Relaxed point defects in Sc5O6 (C2/m)

Each is one defect in a periodic cell, named by the atoms that it adds and removes. Nearby atoms may have rearranged, and its site needn't be the most stable one. Unless it was free, the lattice is the bulk crystal's, which may come from another functional.

One interstitial He atom (HeO30Sc25), relaxed in r2SCAN with the lattice free:
56
Lattice="0 9.3499 0 -13.4864 14.0249 0.0179 -20.6621 14.0249 5.0914" pbc="T T T"
Sc -2.696 4.675 0.037
Sc -5.393 6.154 0.039
Sc -2.695 7.866 0.042
Sc -5.393 9.35 0.039
Sc -8.091 10.834 0.036
Sc -2.695 10.834 0.042
Sc -10.789 12.548 0.041
Sc -5.393 12.546 0.039
Sc -8.09 14.025 0.041
Sc -10.789 15.502 0.041
Sc -8.091 17.216 0.036
Sc -10.79 18.7 0.04
Sc -13.483 14.025 0.056
Sc -13.484 17.223 0.056
Sc -13.484 20.177 0.056
O -9.935 10.993 1.239
O -9.935 17.057 1.239
O -7.228 6.298 1.25
O -7.104 9.35 1.281
O -12.621 12.402 1.26
O -7.228 12.402 1.25
O -15.22 14.025 1.312
O -9.827 14.025 1.3
O -12.621 15.648 1.26
O -15.318 17.078 1.266
O -17.918 18.7 1.315
O -12.517 18.7 1.312
O -15.318 20.322 1.266
O -18.017 21.751 1.265
O -18.017 24.999 1.265
Sc -11.68 10.91 2.579
Sc -14.376 12.472 2.584
Sc -14.376 15.578 2.584
Sc -17.073 17.147 2.586
Sc -11.68 17.14 2.579
Sc -22.468 20.248 2.594
Sc -17.073 20.253 2.586
Sc -19.768 21.814 2.59
He -22.467 23.375 2.592
Sc -19.768 24.935 2.59
Sc -22.468 26.502 2.594
O -16.131 12.403 3.904
O -16.131 15.646 3.904
O -18.828 17.076 3.91
O -21.622 18.7 3.869
O -16.228 18.7 3.857
O -24.221 20.323 3.92
O -18.828 20.323 3.91
O -21.514 21.732 3.93
O -24.344 23.375 3.888
O -18.932 23.375 3.858
O -26.918 24.999 3.922
O -21.514 25.018 3.93
O -24.221 26.427 3.92
O -27.016 28.05 3.873
O -26.918 31.101 3.922

One O vacancy (O35Sc30), relaxed in r2SCAN:
65
Lattice="0 9.3317 0 -8.0918 -4.6659 0.0015 -3.5507 0 10.1119" pbc="T T T"
Sc -8.083 -1.516 0.037
Sc -5.393 -0.028 0.01
Sc -2.68 1.472 0.01
Sc -5.4 3.187 0.008
Sc -2.688 4.658 0.007
O -4.522 -1.633 1.216
O -4.535 1.619 1.209
O -7.234 3.039 1.198
O -1.859 3.053 1.216
O -1.828 6.282 1.206
O -7.119 0.02 1.254
O -1.729 -0.012 1.266
O -4.43 4.665 1.25
Sc -6.287 1.557 2.529
Sc -3.586 3.112 2.527
Sc -3.584 6.22 2.522
Sc -0.887 7.779 2.522
Sc -6.258 -1.53 2.558
Sc -0.922 1.556 2.552
O -8.033 -1.624 3.845
O -5.431 0.024 3.805
O -8.034 1.626 3.849
O -8.141 4.662 3.801
O -2.745 4.667 3.803
O -2.661 1.631 3.859
O -5.341 3.052 3.859
O -5.329 6.289 3.852
O -2.64 7.714 3.85
Sc -7.173 6.148 5.049
Sc -9.867 -4.656 5.064
Sc -9.858 -1.474 5.059
Sc -4.474 -1.472 5.053
Sc -7.175 -0.003 5.054
Sc -9.863 1.48 5.055
Sc -4.479 1.485 5.066
Sc -7.179 3.192 5.061
Sc -4.472 4.673 5.057
O -9.005 -3.042 6.268
O -6.298 -1.623 6.262
O -8.903 0.01 6.322
O -3.509 0.002 6.318
O -6.309 1.634 6.27
O -9.001 3.042 6.267
O -3.613 3.048 6.271
O -6.197 4.665 6.309
O -3.606 6.287 6.257
Sc -10.751 -3.107 7.605
Sc -8.058 -1.553 7.58
Sc -8.056 1.552 7.584
Sc -5.353 3.11 7.6
Sc -5.357 6.224 7.583
Sc -2.662 7.771 7.58
O -9.8 -1.607 8.883
O -7.218 0.003 8.859
O -9.803 1.618 8.912
O -4.435 1.617 8.876
O -7.111 3.036 8.911
O -9.901 4.652 8.857
O -4.521 4.663 8.855
O -7.103 6.283 8.882
O -4.414 7.693 8.886
Sc -6.244 -1.488 10.103
Sc -3.58 -0.023 10.072
Sc -8.91 6.144 10.076
Sc -3.552 6.129 10.11
